Relaxed crystal structures

MgSe (Fm-3m), relaxed in B3LYP:
{"group": "Fm-3m", "cell": {"a": 5.526}, "sites": [["Mg", "4a", 0, 0, 0], ["Se", "4b", 0.5, 0.5, 0.5]]}

Mg26PdSe27 (Fm-3m), relaxed in B3LYP:
{"group": "Fm-3m", "cell": {"a": 16.572}, "sites": [["Mg", "24e", 0.3342, 0, 0], ["Mg", "32f", 0.3333, 0.3333, 0.3333], ["Mg", "48h", 0, 0.1662, 0.1662], ["Pd", "4a", 0, 0, 0], ["Se", "4b", 0.5, 0.5, 0.5], ["Se", "24e", 0.1657, 0, 0], ["Se", "32f", 0.1667, 0.1667, 0.1667], ["Se", "48i", 0.5, 0.1666, 0.1666]]}

CuMg26Se27 (Fm-3m), relaxed in B3LYP:
{"group": "Fm-3m", "cell": {"a": 16.564}, "sites": [["Cu", "4a", 0, 0, 0], ["Mg", "24e", 0.3339, 0, 0], ["Mg", "32f", 0.3333, 0.3333, 0.3333], ["Mg", "48h", 0, 0.1658, 0.1658], ["Se", "4b", 0.5, 0.5, 0.5], ["Se", "24e", 0.1652, 0, 0], ["Se", "32f", 0.1667, 0.1667, 0.1667], ["Se", "48i", 0.5, 0.1667, 0.1667]]}

CuMg26Se27 (Fm-3m), relaxed in r2SCAN:
{"group": "Fm-3m", "cell": {"a": 16.388}, "sites": [["Cu", "4a", 0, 0, 0], ["Mg", "24e", 0.3332, 0, 0], ["Mg", "32f", 0.3333, 0.3333, 0.3333], ["Mg", "48h", 0, 0.1659, 0.1659], ["Se", "4b", 0.5, 0.5, 0.5], ["Se", "24e", 0.1633, 0, 0], ["Se", "32f", 0.1667, 0.1667, 0.1667], ["Se", "48i", 0.5, 0.1667, 0.1667]]}

LiMg26Se27 (Fm-3m), relaxed in B3LYP:
{"group": "Fm-3m", "cell": {"a": 16.578}, "sites": [["Li", "4a", 0, 0, 0], ["Mg", "24e", 0.332, 0, 0], ["Mg", "32f", 0.3337, 0.3337, 0.3337], ["Mg", "48h", 0, 0.1651, 0.1651], ["Se", "4b", 0.5, 0.5, 0.5], ["Se", "24e", 0.1694, 0, 0], ["Se", "32f", 0.1669, 0.1669, 0.1669], ["Se", "48i", 0.5, 0.1671, 0.1671]]}

PbMg26Se27 (Fm-3m), relaxed in B3LYP:
{"group": "Fm-3m", "cell": {"a": 16.687}, "sites": [["Pb", "4a", 0, 0, 0], ["Mg", "24e", 0.3355, 0, 0], ["Mg", "32f", 0.3333, 0.3333, 0.3333], ["Mg", "48h", 0, 0.168, 0.168], ["Se", "4b", 0.5, 0.5, 0.5], ["Se", "24e", 0.1768, 0, 0], ["Se", "32f", 0.1667, 0.1667, 0.1667], ["Se", "48i", 0.5, 0.1668, 0.1668]]}

Mg26SnSe27 (Fm-3m), relaxed in B3LYP:
{"group": "Fm-3m", "cell": {"a": 16.666}, "sites": [["Mg", "24e", 0.3353, 0, 0], ["Mg", "32f", 0.3333, 0.3333, 0.3333], ["Mg", "48h", 0, 0.1677, 0.1677], ["Sn", "4a", 0, 0, 0], ["Se", "4b", 0.5, 0.5, 0.5], ["Se", "24e", 0.1748, 0, 0], ["Se", "32f", 0.1667, 0.1667, 0.1667], ["Se", "48i", 0.5, 0.1668, 0.1668]]}

Mg26CdSe27 (Fm-3m), relaxed in B3LYP:
{"group": "Fm-3m", "cell": {"a": 16.613}, "sites": [["Mg", "24e", 0.3343, 0, 0], ["Mg", "32f", 0.3334, 0.3334, 0.3334], ["Mg", "48h", 0, 0.167, 0.167], ["Cd", "4a", 0, 0, 0], ["Se", "4b", 0.5, 0.5, 0.5], ["Se", "24e", 0.1702, 0, 0], ["Se", "32f", 0.1666, 0.1666, 0.1666], ["Se", "48i", 0.5, 0.1666, 0.1666]]}

Mg26ZnSe27 (Fm-3m), relaxed in B3LYP:
{"group": "Fm-3m", "cell": {"a": 16.568}, "sites": [["Mg", "24e", 0.3336, 0, 0], ["Mg", "32f", 0.3334, 0.3334, 0.3334], ["Mg", "48h", 0, 0.1664, 0.1664], ["Zn", "4a", 0, 0, 0], ["Se", "4b", 0.5, 0.5, 0.5], ["Se", "24e", 0.1653, 0, 0], ["Se", "32f", 0.1667, 0.1667, 0.1667], ["Se", "48i", 0.5, 0.1666, 0.1666]]}

Mg26NiSe27 (Fm-3m), relaxed in B3LYP:
{"group": "Fm-3m", "cell": {"a": 16.55}, "sites": [["Mg", "24e", 0.3335, 0, 0], ["Mg", "32f", 0.3333, 0.3333, 0.3333], ["Mg", "48h", 0, 0.166, 0.166], ["Ni", "4a", 0, 0, 0], ["Se", "4b", 0.5, 0.5, 0.5], ["Se", "24e", 0.1626, 0, 0], ["Se", "32f", 0.1667, 0.1667, 0.1667], ["Se", "48i", 0.5, 0.1666, 0.1666]]}

Mg26BeSe27 (Fm-3m), relaxed in B3LYP:
{"group": "Fm-3m", "cell": {"a": 16.526}, "sites": [["Mg", "24e", 0.3332, 0, 0], ["Mg", "32f", 0.3332, 0.3332, 0.3332], ["Mg", "48h", 0, 0.1656, 0.1656], ["Be", "4a", 0, 0, 0], ["Se", "4b", 0.5, 0.5, 0.5], ["Se", "24e", 0.1591, 0, 0], ["Se", "32f", 0.1667, 0.1667, 0.1667], ["Se", "48i", 0.5, 0.1666, 0.1666]]}
